Relaxed structures from a DFT study of Bi on C's site in SiC (P63mc)

They can include metastable forms and reference structures, such as a clean host or a free molecule. Learned potentials proposed many of the starting structures, and made any amorphous part.

A periodic cell (BiC47Si48, charge +1), relaxed in DD-RSH-CAM:
96
Lattice="0 0 10.0772 9.2335 5.3309 0 0 10.6619 0" pbc="T T T"
Si 0.002 5.324 0.002
Si 3.096 5.342 0.007
Si 6.162 5.334 0.002
Si 1.542 7.975 0.007
Si 4.599 8.006 0.006
Si 3.073 10.665 0.002
Si 6.139 10.674 0.007
Si 4.637 13.337 0.007
Si 7.695 13.306 0.006
C 1.593 2.696 1.79
C 7.64 8.027 1.788
C 0 10.598 1.788
C 4.63 2.674 1.887
C 0 5.319 1.896
C 3.092 5.337 1.887
C 6.165 5.336 1.897
C 1.539 7.979 1.887
C 4.604 8.005 1.887
C 3.069 10.667 1.896
C 6.141 10.669 1.887
C 7.696 13.311 1.887
Si 9.232 7.106 2.04
Si 3.094 1.788 2.502
Si 1.557 4.45 2.503
Si 4.625 4.446 2.519
Si -0.001 7.096 2.519
Si 3.077 7.106 2.517
Si 6.138 7.119 2.502
Si 1.536 9.752 2.503
Si 4.607 9.778 2.519
Si 7.675 9.781 2.503
Si 6.155 12.438 2.517
Si 7.696 15.083 2.503
Bi 0.001 1.777 4.396
C 4.63 4.449 4.413
C 1.599 4.526 4.41
C 0 7.092 4.412
C 3.079 7.106 4.403
C 6.053 7.119 4.41
C 1.584 9.676 4.411
C 4.604 9.781 4.412
C 7.633 9.859 4.411
C 3.182 12.447 4.411
C 6.156 12.44 4.403
C 7.653 15.01 4.41
Si 0.001 5.33 5.042
Si 6.157 5.331 5.042
Si 3.127 5.381 5.038
Si 1.56 7.928 5.038
Si 4.551 8.013 5.038
Si 3.078 10.661 5.042
Si 6.108 10.713 5.038
Si 4.686 13.343 5.038
Si 7.676 13.261 5.038
Si 1.913 2.88 5.194
Si 7.324 8.212 5.194
Si 0.003 10.232 5.194
C 0.001 5.328 6.923
C 3.097 5.341 6.926
C 6.159 5.332 6.922
C 1.541 7.974 6.927
C 4.599 8.006 6.927
C 3.076 10.663 6.923
C 6.138 10.673 6.927
C 4.637 13.337 6.926
C 7.695 13.306 6.927
C 1.599 2.699 7.014
C 7.636 8.03 7.014
C 0.001 10.593 7.013
Si 0.002 3.57 7.561
Si 3.139 3.588 7.604
Si 1.55 6.205 7.564
Si 4.626 6.233 7.564
Si 7.682 6.211 7.56
Si 0.003 8.817 7.604
Si 3.064 8.884 7.564
Si 6.099 8.919 7.605
Si 1.555 11.542 7.561
Si 7.688 11.537 7.564
Si 4.611 11.565 7.564
Si 6.174 14.215 7.564
C 0.002 3.556 9.44
C 7.696 6.219 9.44
C 1.542 11.55 9.44
C 3.13 3.583 9.456
C 1.548 6.204 9.457
C 4.629 6.233 9.457
C 0.003 8.827 9.456
C 3.064 8.888 9.457
C 6.108 8.915 9.456
C 7.691 11.535 9.457
C 4.609 11.564 9.457
C 6.175 14.218 9.457
Si 1.585 2.691 10.005
Si 7.651 8.022 10.005
Si 0.001 10.61 10.005

A periodic cell (BiC47Si48, net moment 1 μB), relaxed in DD-RSH-CAM:
96
Lattice="0 0 10.0772 9.2335 5.3309 0 0 10.6619 0" pbc="T T T"
Si 3.098 5.343 0.003
Si 1.544 7.976 0.004
Si 4.601 8.007 0.003
Si 6.141 10.675 0.004
Si 4.638 13.337 0.003
Si 7.697 13.307 0.003
C 1.593 2.696 1.79
C 7.643 8.027 1.786
C 0.002 10.6 1.787
C 4.628 2.672 1.886
C 0.001 5.322 1.891
C 3.09 5.336 1.886
C 6.163 5.334 1.892
C 1.54 7.982 1.886
C 4.606 8.003 1.886
C 3.072 10.666 1.891
C 6.145 10.669 1.886
C 7.696 13.313 1.886
Si 0 1.776 2.07
Si 3.091 1.785 2.506
Si 1.553 4.448 2.507
Si 4.624 4.446 2.521
Si 0 7.097 2.521
Si 3.078 7.106 2.523
Si 6.142 7.117 2.506
Si 1.538 9.756 2.505
Si 4.608 9.778 2.521
Si 7.679 9.78 2.505
Si 6.155 12.439 2.523
Si 7.697 15.087 2.507
C 1.591 4.527 4.409
C 4.631 4.45 4.412
C 0.001 7.091 4.411
C 3.076 7.103 4.406
C 6.05 7.114 4.406
Bi 9.217 7.099 4.436
C 1.593 9.68 4.404
C 4.602 9.782 4.411
C 7.64 9.866 4.404
C 3.179 12.441 4.409
C 6.152 12.44 4.406
C 7.649 15.01 4.407
Si 6.159 5.332 5.039
Si 3.125 5.373 5.04
Si 1.556 7.934 5.04
Si 4.555 8.015 5.043
Si 3.077 10.66 5.041
Si 6.111 10.706 5.041
Si 9.232 10.661 5.04
Si 4.678 13.346 5.04
Si 7.681 13.263 5.042
Si 1.917 2.882 5.197
Si 7.287 8.236 5.21
Si 0.006 10.193 5.208
C 0 5.329 6.925
C 3.093 5.341 6.928
C 6.161 5.333 6.923
C 1.545 7.973 6.927
C 4.598 8.002 6.929
C 3.077 10.661 6.925
C 6.139 10.678 6.927
C 4.635 13.334 6.928
C 7.692 13.307 6.928
C 1.596 2.697 7.016
C 7.639 8.031 7.022
C 0.003 10.595 7.021
Si 0.004 3.563 7.558
Si 3.135 3.585 7.59
Si 1.552 6.208 7.563
Si 4.622 6.236 7.559
Si 7.691 6.216 7.559
Si 0.003 8.815 7.588
Si 3.068 8.877 7.56
Si 6.097 8.921 7.588
Si 1.55 11.547 7.557
Si 7.684 11.544 7.56
Si 4.615 11.565 7.564
Si 6.174 14.21 7.559
C 0.005 3.557 9.441
C 7.695 6.218 9.442
C 1.545 11.551 9.44
C 3.133 3.584 9.451
C 1.548 6.205 9.457
C 4.631 6.233 9.454
C 0.006 8.826 9.452
C 3.066 8.889 9.455
C 6.108 8.917 9.452
C 7.693 11.537 9.455
C 4.61 11.564 9.457
C 6.176 14.219 9.454
Si 1.585 2.691 10.003
Si 7.652 8.023 10
Si 0.003 10.611 10
Si 0.003 5.325 10.076
Si 6.163 5.335 10.076
Si 3.075 10.666 10.076

A periodic cell (BiC47Si48, charge -1), relaxed in DD-RSH-CAM:
96
Lattice="0 0 10.0772 9.2335 5.3309 0 0 10.6619 0" pbc="T T T"
Si 0.005 5.326 0.007
Si 3.098 5.342 0.012
Si 6.163 5.334 0.006
Si 1.542 7.98 0.011
Si 4.606 8.011 0.009
Si 3.075 10.668 0.006
Si 6.143 10.67 0.01
Si 4.637 13.337 0.012
Si 7.701 13.308 0.01
C 1.593 2.696 1.807
C 7.645 8.027 1.799
C 0.003 10.602 1.801
C 0.005 5.322 1.895
C 3.093 5.339 1.896
C 6.163 5.333 1.897
C 1.541 7.982 1.895
C 4.605 8.005 1.893
C 3.072 10.669 1.895
C 6.145 10.669 1.894
C 4.631 13.334 1.896
C 7.696 13.311 1.895
Si 0.002 1.777 2.115
Si 3.092 1.785 2.518
Si 4.626 4.447 2.533
Si 1.554 4.45 2.519
Si 0.002 7.095 2.532
Si 3.078 7.109 2.542
Si 6.141 7.116 2.517
Si 1.541 9.758 2.515
Si 4.606 9.781 2.532
Si 7.682 9.782 2.515
Si 6.156 12.437 2.542
Si 7.696 15.087 2.517
C 4.63 4.449 4.422
C 1.59 4.528 4.417
C 0.002 7.086 4.417
C 3.075 7.109 4.425
C 6.046 7.104 4.407
C 1.6 9.686 4.408
C 4.596 9.788 4.416
C 7.652 9.872 4.404
C 3.176 12.439 4.416
C 6.152 12.434 4.425
C 7.642 15.01 4.411
Bi 9.174 7.093 4.491
Si 6.158 5.332 5.046
Si 3.075 10.661 5.048
Si 9.232 10.66 5.048
Si 3.126 5.372 5.053
Si 1.546 7.946 5.055
Si 4.568 8.025 5.061
Si 6.115 10.687 5.058
Si 4.674 13.347 5.053
Si 7.69 13.266 5.059
Si 1.917 2.883 5.208
Si 7.222 8.272 5.246
Si 0.005 10.149 5.233
C 0 5.325 6.936
C 3.095 5.343 6.939
C 6.163 5.334 6.933
C 1.55 7.967 6.94
C 4.585 8 6.945
C 3.075 10.664 6.936
C 6.135 10.69 6.942
C 4.636 13.335 6.939
C 7.687 13.301 6.942
C 1.594 2.697 7.026
C 7.648 8.027 7.039
C 0.004 10.601 7.035
Si 1.542 0.891 7.567
Si 0.005 3.554 7.569
Si 3.133 3.585 7.585
Si 1.557 6.207 7.573
Si 4.621 6.241 7.567
Si 7.699 6.22 7.573
Si 0.003 8.815 7.574
Si 3.067 8.874 7.569
Si 6.096 8.922 7.567
Si 7.68 11.544 7.569
Si 4.616 11.571 7.574
Si 6.178 14.207 7.566
C 0.007 8.83 9.449
C 6.112 8.917 9.446
C 0.008 3.559 9.453
C 3.132 3.584 9.455
C 1.55 6.207 9.467
C 4.631 6.235 9.464
C 7.694 6.217 9.457
C 3.067 8.891 9.466
C 7.695 11.537 9.466
C 1.546 11.553 9.452
C 4.611 11.564 9.468
C 6.177 14.217 9.463
Si 1.583 2.691 10.019
Si 7.654 8.023 10.011
Si 0.004 10.613 10.013

A periodic cell (BiC47Si48, charge +3, net moment 2 μB), relaxed in DD-RSH-CAM:
96
Lattice="0 0 10.0772 9.2335 5.3309 0 0 10.6619 0" pbc="T T T"
Si 0.002 5.329 -0.001
Si 3.094 5.347 0.003
Si 6.158 5.331 0.001
Si 1.546 7.976 0.007
Si 4.597 8.002 0.006
Si 6.142 10.677 0.006
Si 4.639 13.332 0.003
Si 7.691 13.306 0.007
C 1.603 2.702 1.776
C 7.645 8.027 1.787
C 0.003 10.603 1.789
C 4.63 2.672 1.887
C 0.002 5.324 1.896
C 3.091 5.338 1.887
C 6.163 5.335 1.898
C 1.54 7.986 1.89
C 4.61 8.003 1.89
C 3.074 10.666 1.896
C 6.147 10.667 1.889
C 7.698 13.317 1.89
Si 0.013 1.786 1.981
Si 3.093 1.785 2.481
Si 4.622 4.445 2.51
Si 1.555 4.451 2.481
Si 0.001 7.102 2.513
Si 3.079 7.11 2.504
Si 6.145 7.116 2.488
Si 1.539 9.759 2.487
Si 4.612 9.777 2.512
Si 7.682 9.78 2.487
Si 6.158 12.438 2.504
Si 7.697 15.089 2.489
Bi 9.227 7.103 4.349
C 4.626 4.447 4.409
C 1.566 4.489 4.401
C 3.076 7.111 4.395
C 6.097 7.111 4.406
C 1.568 9.723 4.405
C 4.607 9.776 4.41
C 7.665 9.821 4.405
C 3.133 12.436 4.4
C 6.158 12.433 4.395
C 9.232 12.427 4.411
C 7.668 15.05 4.407
Si 3.127 5.378 5.043
Si 1.55 7.928 5.048
Si 4.55 8.016 5.045
Si 6.102 10.705 5.048
Si 4.682 13.345 5.043
Si 7.678 13.26 5.045
Si 6.148 5.325 5.056
Si 3.084 10.655 5.056
Si 9.232 10.67 5.056
Si 1.971 2.913 5.241
Si 7.276 8.236 5.25
Si 0 10.179 5.252
C 0 5.333 6.926
C 3.088 5.339 6.92
C 6.153 5.328 6.926
C 1.54 7.982 6.926
C 4.603 8.001 6.925
C 3.08 10.659 6.926
C 6.144 10.668 6.926
C 4.63 13.33 6.92
C 7.693 13.311 6.925
C 1.577 2.686 7.005
C 7.646 8.023 7.022
C 0 10.603 7.024
Si 3.15 3.594 7.608
Si 1.546 6.21 7.57
Si 4.622 6.23 7.57
Si 7.669 6.203 7.576
Si 0 8.806 7.619
Si 3.067 8.882 7.571
Si 6.089 8.922 7.617
Si 9.231 8.914 7.573
Si 1.564 11.531 7.573
Si 7.688 11.54 7.571
Si 4.613 11.559 7.57
Si 6.169 14.213 7.57
C 0.003 3.556 9.443
C 7.694 6.218 9.446
C 1.544 11.55 9.444
C 3.131 3.584 9.451
C 1.546 6.207 9.456
C 4.628 6.231 9.457
C 0.002 8.826 9.462
C 3.066 8.887 9.457
C 6.107 8.914 9.461
C 7.691 11.537 9.457
C 4.611 11.562 9.456
C 6.172 14.218 9.457
Si 1.59 2.694 9.988
Si 7.649 8.023 9.994
Si 0.001 10.609 9.994
Si 3.078 10.663 10.076
